Relaxed structures from a DFT study of these cases:
- a 2-atom Ru cluster on Ta(110)
- a single Ru adatom on Ta(110)
- a 3-atom Ru cluster on Ta(110)
- a 4-atom Ru cluster on Ta(110)
- a 5-atom Ru cluster on Ta(110)
- a 6-atom Ru cluster on Ta(110)

They can include metastable forms and reference structures, such as a clean host or a free molecule. Learned potentials proposed many of the starting structures, and made any amorphous part.

A slab (Ru6Ta96), relaxed in RPBE with the first 48 atoms held:
102
Lattice="11.5673 -8.1793 0 7.7115 10.9058 0 0 0 25.8483" pbc="T T F"
Ta 7.712 -5.453 2.027
Ta 10.603 -5.452 2.027
Ta 3.856 -2.727 2.027
Ta 6.748 -2.727 2.027
Ta 9.64 -2.727 2.027
Ta 12.531 -2.727 2.027
Ta 0 0 2.027
Ta 2.892 0 2.027
Ta 5.784 0 2.027
Ta 8.676 0 2.027
Ta 11.567 0 2.027
Ta 14.459 0 2.027
Ta 1.928 2.727 2.027
Ta 4.82 2.727 2.027
Ta 7.712 2.727 2.027
Ta 10.603 2.727 2.027
Ta 13.495 2.727 2.027
Ta 16.387 2.727 2.027
Ta 3.856 5.452 2.027
Ta 6.748 5.452 2.027
Ta 9.64 5.452 2.027
Ta 12.531 5.452 2.027
Ta 5.784 8.179 2.027
Ta 8.676 8.179 2.027
Ta 9.64 -6.816 4.388
Ta 5.784 -4.09 4.388
Ta 8.676 -4.09 4.388
Ta 11.567 -4.09 4.388
Ta 1.928 -1.363 4.388
Ta 4.82 -1.363 4.388
Ta 7.712 -1.363 4.388
Ta 10.603 -1.363 4.388
Ta 13.495 -1.363 4.388
Ta 0.964 1.363 4.388
Ta 3.856 1.363 4.388
Ta 6.748 1.363 4.388
Ta 9.64 1.363 4.388
Ta 12.531 1.363 4.388
Ta 15.423 1.363 4.388
Ta 2.892 4.09 4.388
Ta 5.784 4.09 4.388
Ta 8.676 4.09 4.388
Ta 11.567 4.09 4.388
Ta 14.459 4.09 4.388
Ta 4.82 6.816 4.388
Ta 7.712 6.816 4.388
Ta 10.603 6.816 4.388
Ta 6.748 9.542 4.388
Ta 7.726 -5.426 6.726
Ta 10.623 -5.429 6.708
Ta 6.751 -2.726 6.745
Ta 2.878 -0.027 6.726
Ta 5.765 -0.015 6.729
Ta 8.652 -0.023 6.737
Ta 11.533 -0.023 6.745
Ta 14.422 -0.024 6.745
Ta 1.929 2.721 6.673
Ta 4.824 2.733 6.681
Ta 7.712 2.728 6.689
Ta 10.603 2.725 6.689
Ta 13.491 2.72 6.681
Ta 16.386 2.732 6.673
Ta 19.26 2.703 6.708
Ta 3.893 5.477 6.745
Ta 6.782 5.476 6.745
Ta 9.663 5.476 6.737
Ta 12.55 5.468 6.729
Ta 11.564 8.179 6.745
Ta 9.65 -2.733 6.768
Ta 12.541 -2.735 6.778
Ta 17.341 0.009 6.778
Ta 8.665 8.186 6.768
Ta 9.622 -6.78 9.002
Ta 8.619 -4.071 9.035
Ta 14.444 -4.079 9.022
Ta 1.985 -1.381 9.034
Ta 4.877 -1.373 9.019
Ta 7.76 -1.396 9.04
Ta 0.981 1.327 9.002
Ta 15.438 1.353 9.022
Ta 10.556 6.849 9.04
Ta 13.438 6.826 9.019
Ta 11.551 -4.12 9.11
Ta 10.622 -1.388 9.066
Ta 13.483 -1.369 9.068
Ta 6.766 1.347 9.069
Ta 3.862 1.364 9.06
Ta 9.661 1.353 9.068
Ta 12.546 1.35 9.052
Ta 18.332 1.394 9.11
Ta 5.768 4.103 9.052
Ta 8.655 4.1 9.068
Ta 11.55 4.107 9.07
Ta 14.453 4.09 9.06
Ta 4.832 6.822 9.069
Ta 7.693 6.841 9.066
Ru 13.416 -5.403 10.796
Ru 16.465 2.677 10.796
Ru 4.835 2.738 10.851
Ru 7.708 2.731 10.868
Ru 10.606 2.724 10.868
Ru 13.479 2.715 10.851

A slab (Ru6Ta96), relaxed in PBEsol with the first 48 atoms held:
102
Lattice="11.3674 -8.038 0 7.5783 10.7173 0 0 0 25.4016" pbc="T T F"
Ta 7.579 -5.358 1.992
Ta 10.42 -5.358 1.992
Ta 3.789 -2.68 1.992
Ta 6.631 -2.68 1.992
Ta 9.473 -2.68 1.992
Ta 12.314 -2.68 1.992
Ta 0 0 1.992
Ta 2.842 0 1.992
Ta 5.684 0 1.992
Ta 8.526 0 1.992
Ta 11.367 0 1.992
Ta 14.209 0 1.992
Ta 1.895 2.68 1.992
Ta 4.737 2.68 1.992
Ta 7.579 2.68 1.992
Ta 10.42 2.68 1.992
Ta 13.262 2.68 1.992
Ta 16.104 2.68 1.992
Ta 3.789 5.358 1.992
Ta 6.631 5.358 1.992
Ta 9.473 5.358 1.992
Ta 12.314 5.358 1.992
Ta 5.684 8.038 1.992
Ta 8.526 8.038 1.992
Ta 9.473 -6.698 4.312
Ta 5.684 -4.019 4.312
Ta 8.526 -4.019 4.312
Ta 11.367 -4.019 4.312
Ta 1.895 -1.34 4.312
Ta 4.737 -1.34 4.312
Ta 7.579 -1.34 4.312
Ta 10.42 -1.34 4.312
Ta 13.262 -1.34 4.312
Ta 0.947 1.34 4.312
Ta 3.789 1.34 4.312
Ta 6.631 1.34 4.312
Ta 9.473 1.34 4.312
Ta 12.314 1.34 4.312
Ta 15.156 1.34 4.312
Ta 2.842 4.019 4.312
Ta 5.684 4.019 4.312
Ta 8.526 4.019 4.312
Ta 11.367 4.019 4.312
Ta 14.209 4.019 4.312
Ta 4.737 6.698 4.312
Ta 7.579 6.698 4.312
Ta 10.42 6.698 4.312
Ta 6.631 9.378 4.312
Ta 7.588 -5.332 6.608
Ta 10.436 -5.336 6.596
Ta 6.636 -2.679 6.623
Ta 9.485 -2.687 6.646
Ta 2.833 -0.027 6.608
Ta 5.671 -0.016 6.615
Ta 8.509 -0.024 6.622
Ta 11.339 -0.023 6.629
Ta 14.177 -0.025 6.626
Ta 1.895 2.674 6.557
Ta 4.742 2.686 6.561
Ta 7.58 2.681 6.573
Ta 10.418 2.678 6.573
Ta 13.257 2.674 6.561
Ta 16.104 2.685 6.558
Ta 3.822 5.384 6.626
Ta 6.66 5.382 6.629
Ta 9.489 5.383 6.622
Ta 12.327 5.375 6.615
Ta 8.513 8.046 6.646
Ta 11.362 8.038 6.623
Ta 7.563 10.694 6.595
Ta 12.322 -2.687 6.656
Ta 17.043 0.008 6.656
Ta 9.455 -6.661 8.853
Ta 8.479 -3.999 8.883
Ta 14.201 -4.004 8.863
Ta 1.942 -1.359 8.883
Ta 4.789 -1.358 8.87
Ta 7.625 -1.379 8.892
Ta 10.441 -1.371 8.917
Ta 13.25 -1.348 8.921
Ta 0.967 1.302 8.852
Ta 3.802 1.33 8.896
Ta 6.656 1.317 8.914
Ta 9.496 1.324 8.914
Ta 12.327 1.323 8.894
Ta 15.165 1.326 8.863
Ta 5.672 4.036 8.895
Ta 8.504 4.035 8.914
Ta 11.344 4.042 8.914
Ta 14.198 4.029 8.896
Ta 4.747 6.706 8.921
Ta 7.556 6.73 8.917
Ta 10.373 6.738 8.892
Ta 13.21 6.717 8.87
Ta 11.365 -4.05 8.954
Ta 18.001 1.372 8.954
Ru 13.26 -5.347 10.616
Ru 16.105 2.667 10.616
Ru 4.767 2.675 10.665
Ru 7.577 2.682 10.689
Ru 10.421 2.678 10.689
Ru 13.231 2.684 10.665

A slab (Ru6Ta96, net moment 1.6 μB), relaxed in RPBE with the first 48 atoms held:
102
Lattice="11.5673 -8.1793 0 7.7115 10.9058 0 0 0 25.8483" pbc="T T F"
Ta 7.712 -5.453 2.027
Ta 10.603 -5.452 2.027
Ta 3.856 -2.727 2.027
Ta 6.748 -2.727 2.027
Ta 9.64 -2.727 2.027
Ta 12.531 -2.727 2.027
Ta 0 0 2.027
Ta 2.892 0 2.027
Ta 5.784 0 2.027
Ta 8.676 0 2.027
Ta 11.567 0 2.027
Ta 14.459 0 2.027
Ta 1.928 2.727 2.027
Ta 4.82 2.727 2.027
Ta 7.712 2.727 2.027
Ta 10.603 2.727 2.027
Ta 13.495 2.727 2.027
Ta 16.387 2.727 2.027
Ta 3.856 5.452 2.027
Ta 6.748 5.452 2.027
Ta 9.64 5.452 2.027
Ta 12.531 5.452 2.027
Ta 5.784 8.179 2.027
Ta 8.676 8.179 2.027
Ta 9.64 -6.816 4.388
Ta 5.784 -4.09 4.388
Ta 8.676 -4.09 4.388
Ta 11.567 -4.09 4.388
Ta 1.928 -1.363 4.388
Ta 4.82 -1.363 4.388
Ta 7.712 -1.363 4.388
Ta 10.603 -1.363 4.388
Ta 13.495 -1.363 4.388
Ta 0.964 1.363 4.388
Ta 3.856 1.363 4.388
Ta 6.748 1.363 4.388
Ta 9.64 1.363 4.388
Ta 12.531 1.363 4.388
Ta 15.423 1.363 4.388
Ta 2.892 4.09 4.388
Ta 5.784 4.09 4.388
Ta 8.676 4.09 4.388
Ta 11.567 4.09 4.388
Ta 14.459 4.09 4.388
Ta 4.82 6.816 4.388
Ta 7.712 6.816 4.388
Ta 10.603 6.816 4.388
Ta 6.748 9.542 4.388
Ta 10.605 -5.471 6.742
Ta 13.476 -5.469 6.732
Ta 9.616 -2.758 6.668
Ta 3.851 -2.714 6.719
Ta 6.723 -2.735 6.738
Ta 15.415 -2.725 6.698
Ta 0.013 0.004 6.727
Ta 2.902 0.009 6.748
Ta 8.682 -0.005 6.737
Ta 11.598 0.032 6.686
Ta 14.489 0.016 6.745
Ta 10.602 2.746 6.739
Ta 16.412 2.722 6.723
Ta 13.521 2.76 6.694
Ta 9.624 5.444 6.734
Ta 15.401 5.419 6.683
Ta 12.512 5.463 6.723
Ta 5.804 8.194 6.709
Ta 8.675 8.175 6.719
Ta 12.515 -2.72 6.753
Ta 5.796 0 6.773
Ta 4.817 2.725 6.779
Ta 7.705 2.717 6.79
Ta 6.739 5.439 6.756
Ta 8.55 -4.259 8.957
Ta 10.591 -1.379 8.985
Ta 4.769 -1.333 9.007
Ta 1.012 1.331 9.024
Ta 3.893 1.344 9.049
Ta 15.491 1.391 9.027
Ta 12.626 1.543 8.982
Ta 17.41 4.029 9.023
Ta 8.63 4.101 9.041
Ta 14.464 4.092 9.008
Ta 11.521 4.168 9.013
Ta 4.841 6.824 9.006
Ta 7.747 6.8 9.001
Ta 10.59 6.829 8.985
Ta 13.409 6.824 9.023
Ta 6.768 9.537 8.994
Ta 9.619 9.52 8.985
Ta 7.68 -1.402 9.079
Ta 13.526 -1.298 9.128
Ta 6.771 1.348 9.141
Ta 9.653 1.389 9.08
Ta 2.889 4.061 9.052
Ta 5.761 4.089 9.108
Ta 11.554 -4.097 9.16
Ru 9.6 -2.873 10.754
Ru 15.313 -2.68 10.824
Ru 11.646 0.013 10.758
Ru 8.926 -0.192 10.931
Ru 12.552 -2.617 11.036
Ru 10.737 -1.551 12.493

A slab (Ru6Ta96), relaxed in PBEsol with the first 48 atoms held:
102
Lattice="11.3674 -8.038 0 7.5783 10.7173 0 0 0 25.4016" pbc="T T F"
Ta 7.579 -5.358 1.992
Ta 10.42 -5.358 1.992
Ta 3.789 -2.68 1.992
Ta 6.631 -2.68 1.992
Ta 9.473 -2.68 1.992
Ta 12.314 -2.68 1.992
Ta 0 0 1.992
Ta 2.842 0 1.992
Ta 5.684 0 1.992
Ta 8.526 0 1.992
Ta 11.367 0 1.992
Ta 14.209 0 1.992
Ta 1.895 2.68 1.992
Ta 4.737 2.68 1.992
Ta 7.579 2.68 1.992
Ta 10.42 2.68 1.992
Ta 13.262 2.68 1.992
Ta 16.104 2.68 1.992
Ta 3.789 5.358 1.992
Ta 6.631 5.358 1.992
Ta 9.473 5.358 1.992
Ta 12.314 5.358 1.992
Ta 5.684 8.038 1.992
Ta 8.526 8.038 1.992
Ta 9.473 -6.698 4.312
Ta 5.684 -4.019 4.312
Ta 8.526 -4.019 4.312
Ta 11.367 -4.019 4.312
Ta 1.895 -1.34 4.312
Ta 4.737 -1.34 4.312
Ta 7.579 -1.34 4.312
Ta 10.42 -1.34 4.312
Ta 13.262 -1.34 4.312
Ta 0.947 1.34 4.312
Ta 3.789 1.34 4.312
Ta 6.631 1.34 4.312
Ta 9.473 1.34 4.312
Ta 12.314 1.34 4.312
Ta 15.156 1.34 4.312
Ta 2.842 4.019 4.312
Ta 5.684 4.019 4.312
Ta 8.526 4.019 4.312
Ta 11.367 4.019 4.312
Ta 14.209 4.019 4.312
Ta 4.737 6.698 4.312
Ta 7.579 6.698 4.312
Ta 10.42 6.698 4.312
Ta 6.631 9.378 4.312
Ta 10.425 -5.376 6.624
Ta 13.244 -5.373 6.618
Ta 3.782 -2.668 6.599
Ta 6.605 -2.683 6.622
Ta 9.45 -2.711 6.552
Ta 12.302 -2.673 6.627
Ta 15.152 -2.677 6.584
Ta 0.01 0.003 6.605
Ta 2.849 0.01 6.626
Ta 8.526 -0.001 6.624
Ta 11.399 0.035 6.565
Ta 14.24 0.02 6.616
Ta 10.411 2.696 6.625
Ta 13.283 2.71 6.585
Ta 16.126 2.676 6.607
Ta 6.625 5.344 6.633
Ta 15.137 5.328 6.572
Ta 9.458 5.35 6.614
Ta 12.297 5.367 6.606
Ta 8.523 8.033 6.601
Ta 5.703 8.05 6.595
Ta 5.692 0.003 6.655
Ta 4.735 2.678 6.663
Ta 7.567 2.672 6.675
Ta 8.399 -4.186 8.807
Ta 10.408 -1.351 8.813
Ta 12.408 1.518 8.838
Ta 10.404 6.712 8.834
Ta 6.651 9.375 8.846
Ta 9.452 9.359 8.833
Ta 7.533 -1.378 8.922
Ta 4.683 -1.312 8.859
Ta 13.303 -1.255 8.937
Ta 0.986 1.303 8.874
Ta 3.819 1.316 8.897
Ta 9.473 1.379 8.932
Ta 15.216 1.364 8.879
Ta 2.84 3.992 8.898
Ta 5.668 4.024 8.949
Ta 8.482 4.037 8.896
Ta 14.219 4.021 8.866
Ta 17.109 3.969 8.874
Ta 11.316 4.092 8.862
Ta 4.761 6.71 8.861
Ta 7.608 6.678 8.851
Ta 13.174 6.705 8.873
Ta 11.359 -4.027 9.004
Ta 6.644 1.322 8.984
Ru 9.447 -2.829 10.572
Ru 11.431 0.005 10.58
Ru 15.008 -2.616 10.651
Ru 12.357 -2.538 10.835
Ru 8.816 -0.233 10.759
Ru 10.569 -1.556 12.271
